Relaxed point defects in Ti3GaC2 (P63/mmc)

Each is one defect in a periodic cell, named by the atoms that it adds and removes. Nearby atoms may have rearranged, and its site needn't be the most stable one. Unless it was free, the lattice is the bulk crystal's, which may come from another functional.

One interstitial O atom (C36Ga18OTi54), relaxed in LDA with the lattice free:
109
Lattice="4.5495 7.88 0 4.5495 -7.88 0 0 0 -18.0735" pbc="T T T"
Ti 4.551 -2.628 -18.039
Ti 0.001 -0.001 -17.997
Ti 3.037 0.003 -18.037
Ti 6.064 0.003 -18.037
Ti 1.523 2.626 -18.037
Ti 4.551 2.625 -18.034
Ti 7.578 2.626 -18.037
Ti 3.036 5.247 -18.037
Ti 6.065 5.247 -18.037
C 4.551 -4.377 -16.766
C 3.036 -1.754 -16.766
C 6.065 -1.754 -16.766
C 1.521 0.876 -16.756
C 4.551 0.875 -16.763
C 7.581 0.876 -16.756
C 3.035 3.501 -16.763
C 6.067 3.501 -16.763
C 4.551 6.124 -16.756
Ti 4.551 -6.125 -15.7
Ti 3.035 -3.503 -15.707
Ti 6.066 -3.503 -15.707
Ti 1.522 -0.879 -15.7
Ti 4.551 -0.878 -15.707
Ti 7.579 -0.879 -15.7
Ti 3.035 1.75 -15.698
Ti 6.066 1.75 -15.698
Ti 4.551 4.375 -15.698
Ga 3.034 -5.252 -13.548
Ga 1.52 -2.63 -13.548
Ga 4.551 -2.628 -13.55
Ga 0.001 -0.001 -13.549
Ga 3.036 -0.002 -13.548
Ga 6.065 -0.002 -13.548
Ga 1.518 2.628 -13.548
Ga 4.551 2.625 -13.546
Ga 3.032 5.25 -13.548
Ti 4.551 -6.13 -11.391
Ti 3.037 -3.502 -11.391
Ti 6.064 -3.502 -11.391
Ti 1.518 -0.877 -11.391
Ti 4.551 -0.88 -11.391
Ti 7.583 -0.877 -11.391
Ti 3.033 1.749 -11.394
Ti 6.068 1.749 -11.394
Ti 4.551 4.377 -11.394
C 4.551 -4.377 -10.331
C 3.036 -1.754 -10.331
C 6.065 -1.754 -10.331
C 1.518 0.875 -10.335
C 4.551 0.871 -10.34
C 7.583 0.875 -10.335
C 3.032 3.502 -10.34
C 6.07 3.502 -10.34
C 4.551 6.127 -10.335
Ti 3.035 -5.247 -9.065
Ti 6.066 -5.247 -9.065
Ti 1.525 -2.631 -9.065
Ti 7.576 -2.631 -9.065
Ti 0.001 -0.001 -9.065
Ti 3.041 -0.006 -9.065
Ti 6.061 -0.006 -9.065
Ti 4.551 2.625 -9.074
Ti 4.551 -2.628 -9.048
C 4.551 -6.125 -7.798
C 3.036 -3.502 -7.78
C 6.065 -3.502 -7.78
C 1.522 -0.88 -7.798
C 4.551 -0.88 -7.78
C 7.579 -0.88 -7.798
C 3.05 1.759 -7.811
C 6.051 1.759 -7.811
C 4.551 4.358 -7.811
Ti 1.558 0.898 -6.771
Ti 7.543 0.898 -6.771
Ti 4.551 6.081 -6.771
Ti 4.551 -4.387 -6.709
Ti 3.028 -1.749 -6.709
Ti 6.074 -1.749 -6.709
Ti 4.551 0.879 -6.731
Ti 3.038 3.499 -6.731
Ti 6.063 3.499 -6.731
Ga 0.001 -0.001 -5.004
Ga 4.551 -2.628 -4.523
Ga 3.083 0.007 -4.524
Ga 6.018 0.007 -4.524
Ga 4.551 2.625 -4.529
Ga 1.549 2.663 -4.524
Ga 7.552 2.663 -4.524
Ga 3.017 5.205 -4.524
Ga 6.084 5.205 -4.524
O 0.001 -0.001 -3.233
Ti 4.551 -4.367 -2.308
Ti 3.044 -1.758 -2.308
Ti 6.057 -1.758 -2.308
Ti 1.482 0.854 -2.276
Ti 4.551 0.884 -2.306
Ti 7.619 0.854 -2.276
Ti 3.043 3.496 -2.306
Ti 6.058 3.496 -2.306
Ti 4.551 6.168 -2.276
C 4.551 -6.117 -1.196
C 3.031 -3.505 -1.248
C 6.07 -3.505 -1.248
C 1.529 -0.884 -1.196
C 4.551 -0.873 -1.248
C 7.572 -0.884 -1.196
C 3.048 1.758 -1.232
C 6.053 1.758 -1.232
C 4.551 4.36 -1.232
